Relaxed structures: bilayer TeO2

The layers stand free in vacuum.

One layer alone (8 O and 4 Te atoms), relaxed in r2SCAN+rVV10:
12
Lattice="5.3092 0 0 0 5.5843 0 0 0 25.92" pbc="T T F"
O 1.042 0.39 14.036
O 1.612 3.182 14.036
Te 0.133 2.099 14.586
Te 2.521 4.891 14.586
O 3.362 0.971 15.66
O 4.601 3.763 15.66
O 0.707 1.822 16.377
O 1.947 4.614 16.377
Te 2.788 0.694 17.45
Te 5.176 3.486 17.45
O 3.699 2.401 18.002
O 4.264 5.193 18.002
